Relaxed crystal structures

LiZn2Al (P-6m2), relaxed in r2SCAN:
{"group": "P-6m2", "cell": {"a": 2.806, "c": 8.797}, "sites": [["Li", "1a", 0, 0, 0], ["Al", "1b", 0, 0, 0.5], ["Zn", "2h", "1/3", "2/3", 0.2454]]}

MgZn (Pm-3m), relaxed in r2SCAN:
{"group": "Pm-3m", "cell": {"a": 3.262}, "sites": [["Mg", "1a", 0, 0, 0], ["Zn", "1b", 0.5, 0.5, 0.5]]}

MgCd (P4/mmm), relaxed in r2SCAN:
{"group": "P4/mmm", "cell": {"a": 3.269, "c": 3.935}, "sites": [["Mg", "1a", 0, 0, 0], ["Cd", "1d", 0.5, 0.5, 0.5]]}

HgZn3 (P-6m2), relaxed in r2SCAN:
{"group": "P-6m2", "cell": {"a": 2.78, "c": 10.397}, "sites": [["Hg", "1a", 0, 0, 0], ["Zn", "1b", 0, 0, 0.5], ["Zn", "2h", "1/3", "2/3", 0.2857]]}

SrZn4 (I4/mmm), relaxed in r2SCAN:
{"group": "I4/mmm", "cell": {"a": 4.349, "c": 10.577}, "sites": [["Sr", "2a", 0, 0, 0], ["Zn", "4d", 0, 0.5, 0.25], ["Zn", "4e", 0, 0, 0.377]]}

BaZn4 (I4/mmm), relaxed in r2SCAN:
{"group": "I4/mmm", "cell": {"a": 4.603, "c": 10.298}, "sites": [["Ba", "2a", 0, 0, 0], ["Zn", "4d", 0, 0.5, 0.25], ["Zn", "4e", 0, 0, 0.3704]]}

CuZn4Al (P3m1), relaxed in r2SCAN:
{"group": "P3m1", "cell": {"a": 2.748, "c": 12.75}, "sites": [["Cu", "1a", 0, 0, 0], ["Al", "1b", "1/3", "2/3", 0.1571], ["Zn", "1a", 0, 0, 0.3305], ["Zn", "1b", "1/3", "2/3", 0.501], ["Zn", "1a", 0, 0, 0.6716], ["Zn", "1b", "1/3", "2/3", 0.8416]]}

YbZn (Cmcm), relaxed in r2SCAN:
{"group": "Cmcm", "cell": {"a": 3.909, "b": 10.909, "c": 4.462}, "sites": [["Yb", "4c", 0, 0.1464, 0.25], ["Zn", "4c", 0, 0.433, 0.25]]}
